Relaxed structures: I4/mcm W2B(001) on P4/nmm WO3(001)

1 cell of W2B(001) on 1 of WO3(001), with [100] along [100]; the film is strained by −4.3% and −4.3% in the plane and +4.1% along its normal. The learned potential PET-MAD placed the film on the substrate, for up to three pairs of terminations. DFT then relaxed up to 6 Å on each side of the interface, with the rest of the substrate held and the rest of the film rigid, and the same atoms of each slab alone.

The interface (10 B, 36 O and 32 W atoms), relaxed in r2SCAN+rVV10:
78
Lattice="5.3025 0 0 0 5.3025 0 0 0 50.4" pbc="T T F"
O 0 2.65 7.68
W 0.006 2.653 9.365
O 1.351 1.299 9.639
O 3.949 1.298 9.641
O 1.346 4.006 9.629
O 3.942 3.998 9.63
W 2.656 0.001 10.056
O 5.3 2.655 11.687
O 2.653 5.3 11.773
W 0 2.651 13.442
O 1.326 1.326 13.699
O 3.977 1.326 13.699
O 1.326 3.977 13.699
O 3.977 3.977 13.699
W 2.651 0 13.955
O 0 2.651 15.609
O 2.651 0 15.708
W 0 2.651 17.362
O 1.326 1.326 17.619
O 3.977 1.326 17.619
O 1.326 3.977 17.619
O 3.977 3.977 17.619
W 2.651 0 17.876
O 0 2.651 19.53
O 2.651 0 19.629
W 0 2.651 21.283
O 1.326 1.326 21.539
O 3.977 1.326 21.539
O 1.326 3.977 21.539
O 3.977 3.977 21.539
W 2.651 0 21.796
O 0 2.651 23.45
O 2.651 0 23.549
W 0 2.651 25.203
O 1.326 1.326 25.46
O 3.977 1.326 25.46
O 1.326 3.977 25.46
O 3.977 3.977 25.46
W 2.649 5.285 25.494
O 2.679 5.098 27.453
O 0.045 3.03 27.573
W 2.874 0.119 29.205
O 4.354 1.219 29.162
O 1.705 1.618 29.212
W 0.22 2.748 29.278
O 3.969 3.886 29.974
O 1.295 4.284 29.958
O 2.893 0.542 31.153
W 3.924 3.713 32.078
W 1.308 4.665 32.11
W 4.598 1.163 32.365
W 1.953 1.924 32.404
B 0.235 2.97 33.395
B 2.889 0.141 33.576
W 1.122 1.171 34.747
W 3.817 1.979 34.746
W 1.966 3.771 34.723
W 4.652 4.6 34.71
B 2.895 0.226 35.919
B 0.239 2.886 36.053
W 4.604 1.11 37.229
W 2.01 1.941 37.233
W 3.774 3.82 37.222
W 1.179 4.65 37.222
B 0.24 2.88 38.3
B 2.892 0.229 38.606
W 1.128 1.174 39.721
W 3.837 1.994 39.718
W 1.946 3.769 39.722
W 4.654 4.585 39.719
B 2.891 0.229 40.909
B 0.243 2.879 41.023
W 4.628 1.134 42.172
W 1.989 1.964 42.175
W 3.798 3.798 42.174
W 1.159 4.627 42.176
B 2.894 0.23 43.012
B 0.242 2.879 42.981

The strained slab of I4/mcm W2B(001) alone (10 B and 20 W atoms), relaxed in r2SCAN+rVV10:
30
Lattice="5.3025 0 0 0 5.3025 0 0 0 24" pbc="T T F"
W 4.573 0.903 6.624
W 1.991 1.713 6.625
W 3.763 3.624 6.624
W 1.182 4.433 6.624
B 0.226 2.668 7.691
B 2.877 0.018 7.833
W 1.124 0.949 9.04
W 3.809 1.771 9.04
W 1.946 3.566 9.039
W 4.631 4.388 9.039
B 2.877 0.017 10.24
B 0.226 2.669 10.358
W 4.59 0.9 11.543
W 1.994 1.73 11.543
W 3.761 3.607 11.542
W 1.165 4.436 11.543
B 0.226 2.668 12.617
B 2.878 0.017 12.923
W 1.114 0.962 14.037
W 3.823 1.782 14.035
W 1.932 3.558 14.038
W 4.641 4.373 14.036
B 2.877 0.017 15.226
B 0.229 2.667 15.339
W 4.614 0.922 16.489
W 1.975 1.752 16.491
W 3.784 3.586 16.49
W 1.145 4.415 16.493
B 2.88 0.018 17.329
B 0.228 2.667 17.298

The interface (10 B, 36 O and 32 W atoms), relaxed in r2SCAN+rVV10:
78
Lattice="5.3025 0 0 0 5.3025 0 0 0 50.4" pbc="T T F"
O 0 2.65 7.403
W 0.006 2.653 9.088
O 1.351 1.299 9.362
O 3.949 1.298 9.364
O 1.346 4.006 9.352
O 3.942 3.998 9.353
W 2.656 0.001 9.779
O 5.3 2.655 11.411
O 2.653 5.3 11.496
W 0 2.651 13.165
O 1.326 1.326 13.422
O 3.977 1.326 13.422
O 1.326 3.977 13.422
O 3.977 3.977 13.422
W 2.651 0 13.678
O 0 2.651 15.332
O 2.651 0 15.431
W 0 2.651 17.085
O 1.326 1.326 17.342
O 3.977 1.326 17.342
O 1.326 3.977 17.342
O 3.977 3.977 17.342
W 2.651 0 17.599
O 0 2.651 19.253
O 2.651 0 19.352
W 0 2.651 21.006
O 1.326 1.326 21.262
O 3.977 1.326 21.262
O 1.326 3.977 21.262
O 3.977 3.977 21.262
W 2.651 0 21.519
O 0 2.651 23.173
O 2.651 0 23.272
W 0 2.651 24.926
W 2.651 0 25.245
O 1.326 1.326 25.183
O 3.977 1.326 25.183
O 1.326 3.977 25.183
O 3.977 3.977 25.183
O 2.653 0 27.19
O 0.001 2.652 27.177
W 5.301 2.651 28.906
W 2.65 0.001 28.987
O 4.128 1.172 29.207
O 1.48 1.478 29.206
O 3.825 3.828 29.208
O 1.176 4.13 29.207
O 2.654 0.003 31.177
B 0.005 2.655 31.64
W 4.313 0.889 32.406
W 1.771 1.661 32.407
W 3.54 3.649 32.406
W 0.998 4.422 32.407
B 0.004 2.655 33.502
B 2.656 0.004 33.808
W 0.885 0.964 34.833
W 3.616 1.775 34.833
W 1.696 3.535 34.833
W 4.427 4.346 34.833
B 2.656 0.004 35.973
B 0.004 2.655 36.212
W 4.351 0.855 37.336
W 1.804 1.696 37.336
W 3.505 3.612 37.333
W 0.963 4.456 37.333
B 0.005 2.654 38.366
B 2.657 0.003 38.742
W 0.879 0.964 39.805
W 3.619 1.781 39.805
W 1.696 3.529 39.807
W 4.434 4.343 39.806
B 2.658 0.003 40.868
B 0.007 2.652 41.179
W 4.329 0.892 42.25
W 1.769 1.673 42.25
W 3.547 3.635 42.252
W 0.989 4.414 42.251
B 0.005 2.652 43.066

The strained slab of I4/mcm W2B(001) alone (10 B and 20 W atoms), relaxed in r2SCAN+rVV10:
30
Lattice="5.3025 0 0 0 5.3025 0 0 0 25.6" pbc="T T F"
B 0.009 2.66 7.059
W 4.339 0.888 7.87
W 1.781 1.688 7.87
W 3.538 3.632 7.87
W 0.981 4.433 7.87
B 0.009 2.66 8.972
B 2.66 0.009 9.204
W 0.895 0.962 10.302
W 3.613 1.774 10.302
W 1.707 3.547 10.301
W 4.424 4.359 10.301
B 2.66 0.01 11.442
B 0.008 2.66 11.678
W 4.355 0.861 12.801
W 1.807 1.702 12.801
W 3.509 3.617 12.799
W 0.966 4.462 12.798
B 0.009 2.659 13.832
B 2.661 0.008 14.208
W 0.882 0.969 15.271
W 3.622 1.786 15.271
W 1.699 3.534 15.272
W 4.437 4.348 15.271
B 2.661 0.008 16.334
B 0.01 2.658 16.645
W 4.332 0.897 17.716
W 1.773 1.678 17.715
W 3.551 3.64 17.718
W 0.993 4.419 17.717
B 0.009 2.657 18.532

The interface (10 B, 36 O and 32 W atoms), relaxed in r2SCAN+rVV10:
78
Lattice="5.3025 0 0 0 5.3025 0 0 0 50.4" pbc="T T F"
O 0 2.65 7.093
W 0.006 2.653 8.778
O 1.346 4.006 9.043
O 3.942 3.998 9.043
O 1.351 1.299 9.053
O 3.949 1.298 9.055
W 2.656 0.001 9.469
O 5.3 2.655 11.101
O 2.653 5.3 11.187
W 0 2.651 12.856
O 1.326 1.326 13.112
O 3.977 1.326 13.112
O 1.326 3.977 13.112
O 3.977 3.977 13.112
W 2.651 0 13.369
O 0 2.651 15.023
O 2.651 0 15.122
W 0 2.651 16.776
O 1.326 1.326 17.033
O 3.977 1.326 17.033
O 1.326 3.977 17.033
O 3.977 3.977 17.033
W 2.651 0 17.289
O 0 2.651 18.943
O 2.651 0 19.042
W 0 2.651 20.696
O 1.326 1.326 20.953
O 3.977 1.326 20.953
O 1.326 3.977 20.953
O 3.977 3.977 20.953
W 2.651 0 21.21
O 0 2.651 22.864
O 2.651 0 22.963
W 0 2.651 24.617
O 1.326 1.326 24.873
O 3.977 1.326 24.873
O 1.326 3.977 24.873
O 3.977 3.977 24.873
W 2.651 0 25.126
O 5.302 2.654 26.765
O 2.651 0 26.924
W 0 2.653 28.485
O 4.015 1.335 28.889
O 1.318 1.366 28.889
O 3.984 3.94 28.893
O 1.287 3.971 28.892
W 2.651 0.002 28.987
O 2.647 0.005 30.799
B 2.644 0.011 32.176
B 5.295 2.663 32.684
W 4.327 0.903 33.478
W 1.753 1.695 33.477
W 3.534 3.63 33.479
W 0.96 4.424 33.478
B 5.295 2.663 34.639
B 2.643 0.012 34.848
W 0.882 0.961 35.936
W 3.593 1.774 35.936
W 1.695 3.552 35.936
W 4.406 4.366 35.936
B 2.645 0.013 37.07
B 5.295 2.664 37.313
W 4.339 0.864 38.425
W 1.791 1.704 38.424
W 3.493 3.62 38.422
W 0.951 4.464 38.421
B 5.296 2.663 39.459
B 2.645 0.011 39.831
W 0.861 0.976 40.894
W 3.609 1.795 40.89
W 1.679 3.531 40.896
W 4.427 4.348 40.893
B 2.644 0.011 41.984
B 5.295 2.661 42.322
W 4.306 0.863 43.308
W 1.792 1.671 43.314
W 3.497 3.653 43.312
W 0.986 4.459 43.314

The strained slab of I4/mcm W2B(001) alone (10 B and 20 W atoms), relaxed in r2SCAN+rVV10:
30
Lattice="5.3025 0 0 0 5.3025 0 0 0 24" pbc="T T F"
B 2.644 0.017 6.625
B 5.295 2.668 6.642
W 4.375 0.933 7.501
W 1.729 1.748 7.5
W 3.559 3.589 7.5
W 0.913 4.404 7.5
B 5.295 2.669 8.699
B 2.644 0.017 8.751
W 0.903 0.955 9.94
W 3.581 1.758 9.941
W 1.706 3.579 9.94
W 4.385 4.383 9.94
B 2.644 0.018 11.115
B 5.294 2.668 11.303
W 4.339 0.868 12.438
W 1.791 1.709 12.438
W 3.493 3.625 12.435
W 0.95 4.469 12.435
B 5.296 2.667 13.472
B 2.644 0.015 13.845
W 0.861 0.981 14.907
W 3.608 1.799 14.904
W 1.679 3.536 14.909
W 4.426 4.353 14.906
B 2.643 0.016 15.997
B 5.294 2.666 16.335
W 4.306 0.868 17.322
W 1.792 1.675 17.328
W 3.497 3.658 17.326
W 0.985 4.464 17.327
